Relaxed point defects in La2CdPdO6 (P21/c)

Each is one defect in a periodic cell, named by the atoms that it adds and removes. Nearby atoms may have rearranged, and its site needn't be the most stable one. Unless it was free, the lattice is the bulk crystal's, which may come from another functional.

One interstitial Pd atom (Cd8La16O48Pd9, charge +2), loosely relaxed in r2SCAN:
81
Lattice="-11.2914 0 -0.0179 -5.6328 5.9394 8.0776 5.6328 5.9394 -8.0776" pbc="T T T"
La 2.657 5.575 -6.178
La -2.855 5.521 -6.039
O -0.58 6.186 -5.968
O -6.266 5.879 -5.919
O 1.103 4.291 -4.67
O -4.546 4.207 -4.47
O -3.996 6.987 -4.475
O 1.677 7.016 -4.536
Pd 0.061 5.902 -4.086
Cd -8.476 2.954 -4.007
Pd -5.584 5.832 -4.018
Cd -8.537 8.897 -3.93
O -6.621 7.567 -3.604
O -7.111 4.637 -3.541
O -1.559 4.82 -3.549
O -0.987 7.554 -3.515
O 0.831 5.49 -2.298
La -8.169 6.214 -2.178
O -4.994 5.677 -2.125
La -0.247 9.374 -2.147
La -2.698 6.276 -1.975
O -3.443 8.639 -1.989
La -5.769 9.244 -1.98
O -9.086 2.656 -1.866
O -3.246 2.866 -1.873
La -5.611 3.273 -1.946
La -0.11 3.255 -1.934
O -9.293 8.479 -1.793
Cd 0.41 6.595 -0.594
O -7.457 10.542 -0.563
O -6.894 7.749 -0.5
O -1.235 7.899 -0.5
O -1.875 10.626 -0.518
O -7.61 4.714 -0.404
O -1.204 1.775 -0.284
O -6.757 2.003 -0.275
O -1.615 4.763 -0.197
Pd -2.876 8.931 -0.061
Pd -8.5 2.93 0.039
Cd -5.686 5.93 -0.032
Pd -8.474 8.891 0.024
Cd -11.262 11.782 -0.008
Pd -2.764 2.987 0.079
O -10.389 3.619 0.242
O -4.526 10.005 0.309
O -3.876 1.333 0.358
O -4.434 4.091 0.415
O -3.853 7.226 0.431
O -9.382 1.153 0.489
O -10.04 10.018 0.533
O -9.485 7.353 0.775
Pd -11.425 4.92 1.3
O -7.872 3.286 1.92
O -7.711 9.152 1.862
O -2.33 9.163 1.863
La -5.552 2.584 1.987
O -2.262 3.119 2.01
La -5.44 8.563 1.998
La -11.271 2.227 2.082
La -3.134 5.528 2.055
La -8.399 5.709 2.12
O -6.1 6.196 2.132
La -11.274 8.694 2.076
O -12.229 6.418 2.31
O -10.389 4.495 3.063
O -4.705 4.214 3.612
O -3.994 7.017 3.708
O -9.747 7.14 3.659
Cd -8.497 2.932 3.971
Cd -8.38 8.909 4.003
Pd -5.652 5.949 4.058
Pd -11.371 6.006 4.075
O -7.369 4.891 4.4
O -12.924 4.775 4.537
O -6.646 7.61 4.53
O -12.35 7.577 4.77
O -10.6 5.616 5.875
O -5.088 5.716 5.955
La -14.063 6.276 6.072
La -8.367 6.378 6.07
Cd -11.339 5.952 7.998

One interstitial Pd atom (Cd8La16O48Pd9, charge +3, atomic moments summing to 0.9 μB), loosely relaxed in r2SCAN:
81
Lattice="-11.2914 0 -0.0179 -5.6328 5.9394 8.0776 5.6328 5.9394 -8.0776" pbc="T T T"
La 2.641 5.568 -6.181
La -2.84 5.526 -6.037
O -0.576 6.195 -5.976
O -6.266 5.865 -5.913
O 1.087 4.282 -4.66
O -4.557 4.192 -4.458
O -3.998 6.979 -4.464
O 1.677 7.016 -4.537
Pd 0.057 5.908 -4.092
Cd -8.479 2.955 -4.007
Pd -5.588 5.821 -4.008
Cd -8.542 8.895 -3.919
O -1.569 4.827 -3.571
O -6.621 7.56 -3.605
O -7.107 4.622 -3.533
O -0.99 7.561 -3.523
O 0.816 5.489 -2.301
La -8.187 6.2 -2.175
O -4.986 5.659 -2.125
La -0.251 9.374 -2.142
La -5.581 3.254 -1.955
La -0.112 3.271 -1.991
La -2.694 6.281 -1.974
O -3.447 8.643 -1.983
La -5.771 9.237 -1.958
O -9.09 2.654 -1.861
O -3.205 2.876 -1.87
O -9.306 8.466 -1.79
Cd 0.398 6.597 -0.598
O -7.465 10.533 -0.578
O -6.91 7.733 -0.501
O -1.232 7.907 -0.486
O -1.88 10.633 -0.509
O -7.599 4.703 -0.398
O -1.147 1.83 -0.265
O -6.788 2.004 -0.28
O -1.593 4.766 -0.198
Pd -2.88 8.932 -0.057
Pd -8.504 2.939 0.046
Cd -5.681 5.924 -0.042
Pd -8.484 8.884 0.025
Cd -11.267 11.789 -0.009
Pd -2.741 2.994 0.084
O -10.318 3.76 0.202
O -3.863 1.343 0.345
O -4.531 10.007 0.306
O -4.41 4.088 0.423
O -3.853 7.225 0.428
O -9.403 1.178 0.507
O -10.043 10.026 0.533
O -9.505 7.349 0.79
Pd -11.431 4.873 1.309
O -7.877 3.293 1.92
O -7.719 9.156 1.857
O -2.336 9.154 1.867
La -5.561 2.582 1.999
O -2.251 3.129 2.015
La -5.45 8.564 1.985
La -11.279 2.199 2.125
La -3.156 5.534 2.062
La -8.381 5.722 2.115
O -6.08 6.181 2.126
La -11.285 8.701 2.062
O -12.195 6.371 2.296
O -10.384 4.471 3.066
O -4.695 4.22 3.61
O -4.002 7.022 3.711
O -9.741 7.126 3.69
Cd -8.504 2.939 3.976
Cd -8.384 8.905 3.989
Pd -5.655 5.946 4.057
Pd -11.368 6.002 4.076
O -7.37 4.888 4.401
O -12.927 4.781 4.516
O -6.658 7.602 4.517
O -12.348 7.573 4.752
O -10.617 5.623 5.871
O -5.099 5.727 5.955
La -14.072 6.269 6.064
La -8.371 6.371 6.076
Cd -11.343 5.951 8

One interstitial Pd atom (Cd8La16O48Pd9, charge +1, atomic moments summing to 0.9 μB), loosely relaxed in r2SCAN:
81
Lattice="-11.2914 0 -0.0179 -5.6328 5.9394 8.0776 5.6328 5.9394 -8.0776" pbc="T T T"
La 2.678 5.58 -6.163
La -2.879 5.534 -6.04
O -0.615 6.187 -5.955
O -6.247 5.927 -5.933
O 1.095 4.295 -4.681
O -4.553 4.208 -4.458
O -3.999 6.987 -4.472
O 1.661 7.027 -4.544
Pd 0.053 5.906 -4.09
Cd -8.48 2.95 -4.026
Pd -5.594 5.849 -4.028
Cd -8.546 8.902 -3.94
O -7.14 4.665 -3.572
O -1.566 4.82 -3.553
O -6.634 7.578 -3.616
O -0.993 7.555 -3.509
O 0.847 5.502 -2.313
La -8.155 6.224 -2.161
La -0.247 9.375 -2.155
O -5.025 5.697 -2.123
La -2.715 6.268 -1.984
O -3.445 8.63 -1.962
La -5.759 9.258 -2.007
O -9.084 2.669 -1.892
O -3.294 2.831 -1.889
La -5.635 3.29 -1.946
La -0.112 3.284 -1.905
O -9.29 8.478 -1.798
Cd 0.414 6.604 -0.608
O -7.453 10.552 -0.575
O -6.876 7.762 -0.506
O -1.231 7.901 -0.509
O -1.871 10.619 -0.519
O -7.585 4.702 -0.416
O -1.203 1.788 -0.296
O -6.729 1.972 -0.297
O -1.716 4.698 -0.283
Pd -8.483 2.921 0.014
Cd -5.685 5.932 -0.005
Pd -8.465 8.896 0.019
Pd -2.87 8.921 -0.048
Cd -11.261 11.793 -0.02
Pd -2.796 2.971 0.055
O -10.328 3.661 0.236
O -4.524 9.979 0.326
O -3.869 1.274 0.385
O -4.463 4.073 0.405
O -3.838 7.21 0.447
O -9.377 1.151 0.454
O -10.043 10.017 0.527
O -9.459 7.345 0.768
Pd -11.396 5.002 1.276
O -7.88 3.246 1.916
O -7.714 9.178 1.862
O -2.298 9.171 1.865
La -5.562 2.571 1.974
O -2.271 3.118 1.989
La -3.067 5.517 2.037
La -5.449 8.555 2.003
La -11.263 2.307 2.062
La -8.462 5.639 2.131
O -6.175 6.206 2.143
La -11.256 8.674 2.087
O -12.207 6.468 2.371
O -10.362 4.365 3.302
O -4.704 4.221 3.579
O -3.994 7.017 3.66
O -9.713 7.102 3.687
Cd -8.533 2.954 3.991
Pd -5.648 5.953 4.049
Cd -8.371 8.899 3.999
Pd -11.357 5.991 4.111
O -7.352 4.889 4.411
O -12.948 4.795 4.531
O -6.623 7.62 4.551
O -12.331 7.601 4.755
O -10.6 5.615 5.922
O -5.056 5.704 5.941
La -14.042 6.297 6.075
La -8.374 6.371 6.073
Cd -11.333 5.928 8.031

O in place of one La atom (Cd8La15O49Pd8, charge -1), loosely relaxed in r2SCAN:
80
Lattice="-11.2914 0 -0.0179 -5.6328 5.9394 8.0776 5.6328 5.9394 -8.0776" pbc="T T T"
La -3.022 5.606 -6.147
La 2.767 5.581 -6.036
O -6.192 6.136 -6.009
O -0.733 6.131 -5.909
O 1.476 7.188 -4.82
O -4.542 4.288 -4.553
O 1.062 4.346 -4.572
O -3.939 7.018 -4.479
Pd -5.613 5.946 -4.094
Pd 0.052 6.034 -4.082
Cd -2.762 3.017 -4.013
Cd 2.793 3.001 -4.026
Cd -8.481 8.727 -4.036
Cd -2.865 8.908 -4.022
O -7.168 4.733 -3.803
O -6.501 7.74 -3.774
O -1.026 7.651 -3.542
O -1.425 4.816 -3.395
O -5.03 5.749 -2.177
O 0.865 6.159 -2.162
La -5.884 3.451 -2.03
La -2.758 6.263 -2.012
O -9.115 6.693 -2.047
La -5.805 9.151 -2.015
La -0.24 9.283 -2.002
O -9.066 2.675 -1.919
O -3.509 2.787 -1.923
La -0.052 3.327 -1.942
O -3.486 8.625 -1.893
O -9.177 8.201 -1.838
O -7.565 10.496 -0.596
O -1.205 1.857 -0.49
O -1.743 4.67 -0.474
O -1.247 7.735 -0.476
O -1.857 10.575 -0.54
O -6.842 1.808 -0.405
O -7.377 4.521 -0.385
O -6.712 7.952 -0.168
Cd -5.771 5.988 -0.078
Pd -8.479 2.925 -0.008
Pd -2.829 2.976 -0.042
Cd -11.218 5.979 0.047
Pd -2.855 8.879 -0.001
Cd -5.696 11.796 0.015
Pd -8.51 8.802 0.066
O -10.145 4.036 0.329
O -10.209 9.877 0.345
O -9.552 1.25 0.432
O -3.835 1.256 0.372
O -4.432 4.123 0.391
O -3.868 7.207 0.509
O -4.439 10.02 0.477
O -9.555 7.276 0.813
La -5.59 2.644 1.881
O -7.927 3.151 1.905
O -2.214 3.166 1.864
O -2.23 9.13 1.876
O -7.86 9.246 1.892
La -11.203 2.593 2.002
La -8.54 5.546 2.031
La -2.933 5.515 2.035
La -5.523 8.533 2.024
La -11.228 8.568 2.136
O -11.936 6.208 2.169
O -6.247 6.165 2.167
O -4.63 4.211 3.545
O -10.256 4.271 3.467
O -3.968 7.008 3.637
O -9.62 6.997 3.73
Pd -11.296 5.894 4.046
Pd -5.615 5.912 4.053
O -12.965 4.754 4.402
O -7.283 4.842 4.487
O -12.293 7.593 4.557
O -6.588 7.642 4.562
O -10.719 5.549 5.943
O -4.944 5.598 5.921
La -13.956 6.287 5.984
La -8.469 6.348 6.034
Cd -5.664 5.908 8.006

O in place of one La atom (Cd8La15O49Pd8, charge -3), loosely relaxed in r2SCAN:
80
Lattice="-11.2914 0 -0.0179 -5.6328 5.9394 8.0776 5.6328 5.9394 -8.0776" pbc="T T T"
Cd 5.581 5.914 -8.023
La -2.935 5.565 -6.094
La 2.63 5.629 -5.96
O -0.699 6.238 -6.015
O -6.281 6.207 -5.904
O 1.306 7.199 -4.694
O -3.914 7.043 -4.554
O -4.696 4.21 -4.527
O 0.835 4.229 -4.545
Pd -0.165 5.976 -4.096
Cd -2.852 2.972 -4.023
Cd 2.75 2.996 -4.017
Pd -5.527 5.985 -4.044
Cd -2.903 8.937 -3.979
Cd -8.366 8.269 -3.791
O -1.806 4.891 -3.715
O -6.241 7.839 -3.704
O -7.116 4.86 -3.623
O -8.279 5.742 -3.576
O -1.097 7.681 -3.564
O -4.857 5.668 -2.167
O 0.125 5.72 -2.153
La -0.047 3.398 -1.993
La -5.77 9.313 -1.967
La -0.031 9.252 -2.045
O -9.075 2.66 -1.922
O -3.427 2.751 -1.859
La -5.761 3.358 -1.943
La -2.566 6.295 -1.924
O -9.063 8.951 -1.866
O -3.476 8.616 -1.836
O -1.822 10.576 -0.541
O -6.844 1.824 -0.442
O -1.165 1.885 -0.419
O -7.298 4.511 -0.414
O -1.147 7.855 -0.373
O -7.473 10.657 -0.447
O -1.756 4.636 -0.342
O -6.678 8.007 -0.237
Cd -5.704 6.025 -0.142
Cd -5.621 0.011 -0.014
Pd -8.462 2.936 -0.015
Cd -11.125 6.007 -0.033
Pd -8.446 8.949 0.035
Pd -2.82 8.91 0.041
Pd -2.804 2.955 0.051
O -3.803 1.247 0.437
O -10.093 4.063 0.368
O -4.432 4.083 0.439
O -10.122 10.003 0.439
O -9.529 1.258 0.451
O -4.456 10.016 0.454
O -3.79 7.195 0.566
O -9.485 7.329 0.653
O -7.944 3.185 1.908
O -7.83 9.159 1.93
O -2.214 9.225 1.946
La -11.178 2.623 2.007
La -5.617 2.699 1.989
O -2.25 3.08 1.999
La -8.537 5.578 1.98
La -11.211 8.536 2.026
La -5.541 8.496 1.999
La -2.917 5.414 2.129
O -6.224 6.114 2.119
O -11.918 6.181 2.132
O -10.235 4.334 3.467
O -4.659 4.232 3.626
O -9.635 7.044 3.614
O -3.969 6.979 3.67
Pd -5.655 5.929 4.043
Pd -11.285 5.955 4.029
O -12.91 4.82 4.437
O -7.329 4.875 4.415
O -12.313 7.645 4.547
O -6.64 7.656 4.537
O -10.621 5.691 5.919
O -5.106 5.714 5.963
La -14.06 6.225 6.007
La -8.317 6.343 6.061

O in place of one La atom (Cd8La15O49Pd8, charge -2, atomic moments summing to 0.9 μB), loosely relaxed in r2SCAN:
80
Lattice="-11.2914 0 -0.0179 -5.6328 5.9394 8.0776 5.6328 5.9394 -8.0776" pbc="T T T"
Cd 5.586 5.912 -8.021
La -2.882 5.6 -6.096
La 2.604 5.622 -6.081
O -0.601 6.218 -6.03
O -6.367 6.195 -5.9
O -3.996 7.006 -4.55
O 1.478 7.107 -4.627
O 0.965 4.267 -4.536
O -4.817 4.191 -4.443
Cd -2.866 2.993 -4.053
Pd -0.101 5.969 -4.101
Pd -5.624 6.006 -4.028
Cd -2.898 8.906 -4.016
Cd -8.434 8.624 -3.894
O -1.779 4.909 -3.765
O -6.376 7.83 -3.719
O -1.061 7.674 -3.614
O -7.336 4.995 -3.544
O -8.055 5.565 -2.521
O -4.91 5.704 -2.176
O 0.133 5.706 -2.159
La -5.719 3.343 -1.964
La -0.033 3.379 -1.992
La -2.583 6.278 -1.956
La -5.765 9.258 -1.986
La -0.061 9.255 -2.038
O -9.081 2.625 -1.926
O -3.408 2.758 -1.897
O -3.451 8.607 -1.855
O -9.105 8.944 -1.847
O -6.836 1.828 -0.452
O -1.835 10.592 -0.537
O -7.481 10.66 -0.467
O -1.166 1.891 -0.418
O -7.345 4.513 -0.441
O -1.768 4.652 -0.361
O -1.156 7.836 -0.388
O -6.689 8.019 -0.235
Cd -5.742 6.035 -0.15
Pd -8.464 2.921 -0.026
Pd -2.812 2.97 0.013
Cd -11.094 6.012 -0.046
Pd -2.817 8.913 0.028
Pd -8.45 8.962 0.038
O -3.83 1.273 0.405
O -10.099 4.044 0.359
O -4.457 4.085 0.392
O -9.526 1.251 0.462
O -3.809 7.217 0.545
O -10.11 10.028 0.482
O -4.441 10.028 0.453
O -9.469 7.336 0.676
O -7.899 3.155 1.887
O -7.821 9.203 1.926
O -2.195 9.234 1.941
La -11.223 2.619 1.982
La -5.564 2.655 1.991
O -2.278 3.129 1.95
La -2.918 5.482 2.05
La -8.527 5.558 1.978
La -11.197 8.528 2.029
La -5.543 8.508 2.009
O -6.215 6.121 2.099
O -11.908 6.177 2.116
O -10.238 4.301 3.437
O -4.627 4.222 3.6
O -9.619 7.024 3.625
O -3.974 6.979 3.643
Pd -11.275 5.932 4.012
Pd -5.648 5.922 4.025
Cd -2.852 8.887 4.05
O -12.911 4.8 4.416
O -7.315 4.85 4.394
O -6.629 7.656 4.497
O -12.295 7.627 4.551
O -10.6 5.638 5.888
O -5.12 5.709 5.95
La -14.079 6.204 5.988
La -8.305 6.338 6.01
Cd -11.263 5.943 8.001

O in place of one Cd atom (Cd7La16O49Pd8, charge -2), loosely relaxed in r2SCAN:
80
Lattice="-11.2914 0 -0.0179 -5.6328 5.9394 8.0776 5.6328 5.9394 -8.0776" pbc="T T T"
Cd 0.014 5.899 -7.977
La -3.153 5.52 -6.17
La 2.909 5.562 -6.069
O -6.108 6.074 -5.95
O -0.771 6.209 -5.882
O 1.013 4.294 -4.629
O -4.651 4.204 -4.459
O 1.64 7.027 -4.505
O -3.964 7.012 -4.424
Cd -2.739 8.895 -4.062
Cd 2.745 2.956 -3.99
Pd -5.629 5.93 -4.034
Pd -0.008 5.932 -4.022
O -7.296 4.836 -3.694
O -6.671 7.628 -3.622
O -1.587 4.784 -3.499
O -0.968 7.624 -3.397
O 0.683 5.592 -2.154
O -5.039 5.716 -2.121
La -8.353 6.337 -2.105
La -5.703 9.266 -2.059
La -5.68 3.367 -2.004
La -2.733 6.314 -2.035
O -9.102 2.675 -1.886
O -3.383 2.719 -1.875
La -0.118 3.269 -1.928
O -9.17 8.649 -1.895
O -3.395 8.67 -1.902
La -0.168 9.478 -1.69
O -7.48 4.677 -0.624
O -6.837 7.821 -0.517
O -6.766 1.899 -0.402
O -1.857 4.705 -0.413
O -7.486 10.587 -0.438
O -1.205 1.961 -0.272
O -1.188 7.809 -0.28
O -1.947 10.552 -0.291
Pd -8.423 3.002 -0.002
Pd -2.846 2.993 0.043
Cd -5.731 5.922 0.031
Cd 0.022 5.941 -0.038
Pd -8.49 8.87 -0.007
Pd -2.89 8.852 0.035
O -4.575 4.016 0.347
O -4.57 9.9 0.319
O -10.109 4.041 0.411
O -3.856 7.108 0.395
O -10.133 9.896 0.443
O -3.786 1.244 0.506
O -9.354 1.342 0.525
O -9.482 7.193 0.485
La -11.208 2.447 1.897
O -2.229 3.216 1.943
O -7.772 3.313 1.871
La -2.871 5.602 1.943
O -7.881 9.138 1.893
O -2.296 9.068 1.949
La -5.508 2.558 2.01
La -11.243 8.541 2.05
La -5.582 8.579 1.983
La -8.697 5.562 2.056
O -6.472 6.289 2.098
O -11.855 6.166 2.161
O -4.6 4.355 3.289
O -4.09 7.108 3.378
O -10.291 4.206 3.561
O -9.688 7.073 3.612
Pd -5.656 5.96 3.888
Cd -8.421 8.889 4.044
Cd -2.896 3.042 4.083
Pd -11.274 5.924 4.084
O -7.231 4.842 4.536
O -12.909 4.834 4.565
O -12.306 7.615 4.584
O -6.611 7.623 4.559
O -4.751 5.646 5.59
O -10.636 5.705 5.986
La -8.196 6.322 6.229
La -13.836 6.358 6.199
O -5.617 5.962 6.691

O in place of one Cd atom (Cd7La16O49Pd8, charge -1, atomic moments summing to 0.9 μB), loosely relaxed in r2SCAN:
80
Lattice="-11.2914 0 -0.0179 -5.6328 5.9394 8.0776 5.6328 5.9394 -8.0776" pbc="T T T"
Cd 0.005 5.889 -7.938
La -3.174 5.521 -6.202
La 2.936 5.578 -6.086
O -6.07 6.061 -5.963
O -0.796 6.222 -5.872
O 1.008 4.3 -4.651
O -4.639 4.209 -4.464
O 1.631 7.031 -4.535
O -3.959 7.007 -4.43
Cd -2.757 8.887 -4.075
Cd 2.745 2.97 -4.003
Pd -5.624 5.93 -4.039
Pd -0.005 5.929 -4.032
O -7.293 4.837 -3.705
O -6.662 7.63 -3.632
O -1.573 4.772 -3.495
O -0.973 7.612 -3.392
O 0.7 5.611 -2.163
O -5.069 5.728 -2.11
La -8.336 6.326 -2.098
La -5.702 9.264 -2.061
La -5.68 3.38 -2.014
La -2.768 6.274 -2.049
O -9.097 2.671 -1.89
O -3.399 2.731 -1.878
La -0.12 3.301 -1.931
O -9.177 8.648 -1.915
O -3.4 8.644 -1.908
La -0.195 9.287 -1.775
O -7.464 4.681 -0.608
O -6.829 7.815 -0.507
O -7.478 10.577 -0.464
O -6.757 1.9 -0.411
O -1.85 4.695 -0.431
O -1.91 10.542 -0.357
O -1.191 1.959 -0.272
O -1.203 7.775 -0.306
Pd -8.421 3.004 -0.01
Pd -2.841 2.992 0.034
Cd 0.02 5.925 -0.033
Pd -8.496 8.868 -0.022
Pd -2.88 8.853 0.021
Cd -5.72 5.927 0.062
O -4.544 9.913 0.313
O -10.097 4.049 0.409
O -4.545 4.039 0.38
O -3.861 7.133 0.446
O -10.151 9.891 0.386
O -3.789 1.243 0.493
O -9.373 1.35 0.493
O -9.486 7.195 0.471
La -11.207 2.455 1.891
O -2.225 3.221 1.93
O -7.772 3.317 1.872
O -7.882 9.135 1.875
O -2.277 9.09 1.929
La -5.504 2.567 2.011
La -8.694 5.566 2.046
La -2.871 5.6 1.987
La -11.233 8.553 2.034
La -5.573 8.583 1.972
O -11.841 6.179 2.146
O -6.435 6.263 2.172
O -4.613 4.341 3.381
O -4.103 7.105 3.435
O -10.284 4.22 3.556
O -9.658 7.054 3.642
Pd -5.668 5.957 3.96
Cd -8.413 8.892 4.034
Cd -2.873 3.015 4.066
Pd -11.274 5.931 4.063
O -12.925 4.843 4.506
O -7.209 4.808 4.596
O -12.294 7.635 4.55
O -6.646 7.591 4.622
O -4.826 5.769 5.738
O -10.702 5.716 5.99
La -8.298 6.303 6.202
La -13.743 6.378 6.169
O -5.64 6.046 6.794

O in place of one Pd atom (Cd8La16O49Pd7, charge -2), loosely relaxed in r2SCAN:
80
Lattice="-11.2914 0 -0.0179 -5.6328 5.9394 8.0776 5.6328 5.9394 -8.0776" pbc="T T T"
Cd -0.195 5.862 -7.968
La 2.855 5.605 -6.187
O -6.234 6.086 -6.117
O -0.74 6.272 -5.871
La -3.182 5.551 -5.806
O 1.064 4.307 -4.662
O -4.415 3.922 -4.523
O 1.708 7.018 -4.523
O -3.851 7.116 -4.267
Cd 2.689 2.951 -3.984
Pd 0.061 5.943 -4.039
O -7.045 4.65 -3.567
O -1.571 4.846 -3.552
O -6.815 8.089 -3.631
O -6.045 5.76 -3.408
O -0.898 7.603 -3.437
O -5.262 5.606 -2.157
O 0.798 5.616 -2.182
La -8.207 6.426 -2.223
La -5.557 3.167 -2.084
La -2.811 6.329 -2.117
La -5.662 9.3 -2.11
O -3.263 2.76 -1.973
O -9.215 2.642 -1.877
La -0.195 3.375 -1.908
O -3.318 8.709 -1.931
La -0.21 9.277 -1.915
O -9.278 8.555 -1.834
O -7.449 10.5 -0.753
O -7.592 4.69 -0.62
O -6.835 1.9 -0.489
O -6.837 7.788 -0.542
O -1.217 1.855 -0.398
O -1.826 4.717 -0.447
O -1.233 7.736 -0.393
O -1.811 10.583 -0.435
Cd -11.174 0.079 -0.114
Cd -11.154 5.992 -0.099
Pd -8.491 2.985 -0.011
Pd -2.825 2.98 -0.035
Pd -8.458 8.92 -0.032
Pd -2.841 8.885 -0.018
Cd -5.831 5.848 0.129
O -4.529 4.05 0.24
O -4.454 10.045 0.312
O -3.867 1.256 0.357
O -3.905 7.171 0.359
O -10.079 10.026 0.436
O -10.164 4.005 0.514
O -9.398 1.288 0.598
O -9.478 7.337 0.677
O -7.623 9.319 1.748
O -7.696 3.343 1.8
La -5.444 2.559 1.928
O -2.329 3.19 1.893
La -2.787 5.602 1.924
La -5.429 8.556 1.907
O -2.317 9.111 1.935
La -8.736 5.526 2.032
O -11.756 6.218 2.084
La -11.238 8.659 2.087
O -6.458 6.323 2.207
La -11.308 2.383 2.275
O -4.681 4.339 3.316
O -4.061 7.049 3.462
O -10.308 4.232 3.662
O -9.531 6.884 3.805
Cd -8.308 2.958 3.919
Cd -8.24 8.755 3.852
Pd -5.653 5.946 4.011
Pd -11.302 5.971 4.025
Cd -3.016 3.17 4.143
O -13.082 5.075 4.231
O -12.306 7.699 4.426
O -7.242 4.817 4.544
O -6.596 7.569 4.691
O -4.901 5.601 5.86
O -10.824 5.809 5.974
La -13.938 6.338 6.025
La -8.434 6.288 6.066

O in place of one Pd atom (Cd8La16O49Pd7, charge -4), loosely relaxed in r2SCAN:
80
Lattice="-11.2914 0 -0.0179 -5.6328 5.9394 8.0776 5.6328 5.9394 -8.0776" pbc="T T T"
Cd -0.025 5.943 -8.003
O -6.247 6.253 -6.203
La -2.99 5.649 -5.985
La 2.967 5.579 -5.953
O -0.672 6.221 -5.9
O -4.257 4.09 -4.731
O 0.732 4.128 -4.485
O 1.673 7.018 -4.519
O -5.696 4.249 -4.394
O -3.801 7.103 -4.39
Pd 0.019 5.955 -4.02
O -7.781 4.827 -3.67
O -0.751 7.765 -3.596
O -6.722 7.942 -3.587
O -1.663 4.932 -3.537
O 0.759 5.702 -2.161
La -8.119 6.398 -2.181
La -5.849 3.485 -2.14
La -3.108 6.231 -2.113
La -0.148 3.438 -1.992
La -5.681 9.267 -2.043
O -3.514 2.849 -1.926
O -5.272 5.735 -1.941
O -9.162 8.648 -1.853
O -3.352 8.649 -1.917
La -0.13 9.294 -1.913
O -9.224 2.606 -1.828
O -1.286 1.884 -0.611
O -7.432 10.582 -0.575
O -6.844 1.899 -0.475
O -7.568 4.661 -0.549
O -1.854 4.734 -0.483
O -1.827 10.609 -0.472
O -6.78 7.869 -0.389
O -1.117 7.857 -0.286
Cd 0.056 0.133 -0.135
Cd -11.227 5.964 -0.104
Pd -8.499 2.976 0.014
Pd -2.836 3.002 -0.022
Pd -8.45 8.937 0.004
Pd -2.818 8.899 -0.006
Cd -5.763 5.852 0.162
O -4.486 9.982 0.306
O -3.817 7.187 0.437
O -10.122 10.023 0.358
O -3.806 1.269 0.462
O -10.159 4.023 0.531
O -4.418 4.105 0.532
O -9.43 1.296 0.562
O -9.446 7.275 0.584
O -7.721 3.311 1.845
O -2.195 3.184 1.88
La -5.477 8.538 1.905
O -2.317 9.106 1.913
O -7.717 9.266 1.853
La -5.444 2.564 2.022
La -8.72 5.531 2.034
La -2.808 5.562 1.964
La -11.24 8.568 1.969
O -11.765 6.169 2.104
O -6.428 6.264 2.217
La -11.196 2.407 2.317
O -4.626 4.313 3.436
O -4.041 7.023 3.489
O -10.234 4.253 3.678
O -9.57 6.974 3.747
Cd -8.292 2.96 4.009
Pd -5.639 5.938 4.04
Pd -11.284 5.956 4.049
Cd -8.244 8.799 3.985
Cd -2.906 3.069 4.096
Cd -2.987 8.869 4.084
O -13.002 4.965 4.329
O -12.359 7.611 4.486
O -7.25 4.853 4.574
O -6.603 7.565 4.682
O -4.891 5.639 5.88
O -10.778 5.734 5.977
La -13.9 6.323 6.055
La -8.44 6.348 6.102

O in place of one Pd atom (Cd8La16O49Pd7, charge -1, atomic moments summing to 0.9 μB), loosely relaxed in r2SCAN:
80
Lattice="-11.2914 0 -0.0179 -5.6328 5.9394 8.0776 5.6328 5.9394 -8.0776" pbc="T T T"
Cd -0.125 5.879 -7.982
La 2.86 5.615 -6.147
O -6.222 6.098 -6.118
La -3.118 5.571 -5.857
O -0.722 6.25 -5.877
O 1.076 4.296 -4.624
O -4.473 3.97 -4.479
O 1.683 7.031 -4.507
O -3.843 7.105 -4.321
Pd 0.049 5.939 -4.035
O -7.074 4.845 -3.614
O -1.579 4.827 -3.555
O -5.878 5.668 -3.61
O -6.821 7.92 -3.589
O -0.924 7.599 -3.45
O -5.348 5.712 -2.258
O 0.759 5.643 -2.162
La -5.617 3.209 -2.051
La -2.786 6.337 -2.133
La -8.294 6.446 -2.115
La -5.693 9.284 -2.091
O -3.336 2.745 -1.953
O -9.163 2.659 -1.897
La -0.151 3.364 -1.931
O -9.227 8.631 -1.852
O -3.354 8.697 -1.921
La -0.193 9.273 -1.944
O -7.436 10.521 -0.669
O -7.551 4.68 -0.622
O -6.814 1.899 -0.471
O -1.839 4.706 -0.483
O -6.836 7.796 -0.503
O -1.81 10.57 -0.458
O -1.217 1.865 -0.41
O -1.226 7.749 -0.399
Cd -11.22 5.953 -0.07
Pd -8.473 2.984 -0.015
Pd -2.827 2.982 -0.035
Pd -8.463 8.926 -0.011
Pd -2.842 8.885 -0.017
Cd -5.803 5.871 0.131
O -4.524 4.07 0.249
O -4.459 10.021 0.331
O -3.851 1.263 0.397
O -3.906 7.169 0.37
O -10.083 10.025 0.443
O -10.152 3.999 0.496
O -9.391 1.283 0.555
O -9.486 7.296 0.597
O -7.716 3.334 1.813
O -7.703 9.267 1.814
La -5.469 2.564 1.941
O -2.284 3.204 1.884
La -2.81 5.596 1.94
La -5.463 8.569 1.94
O -2.273 9.119 1.925
La -8.723 5.536 2.024
La -11.23 8.608 2.036
O -11.792 6.216 2.101
La -11.272 2.391 2.24
O -6.456 6.319 2.209
O -4.675 4.328 3.331
O -4.059 7.049 3.459
O -10.314 4.237 3.645
O -9.562 6.927 3.755
Cd -8.335 2.974 3.943
Cd -8.284 8.779 3.923
Pd -5.652 5.947 4.012
Pd -11.301 5.963 4.03
Cd -2.969 3.126 4.097
Cd -2.903 8.872 4.07
O -13.037 5.006 4.3
O -7.246 4.824 4.546
O -12.298 7.697 4.463
O -6.595 7.578 4.685
O -4.901 5.611 5.863
O -10.797 5.777 5.965
La -13.94 6.316 6.059
La -8.432 6.28 6.072
Cd -16.832 6.005 7.952
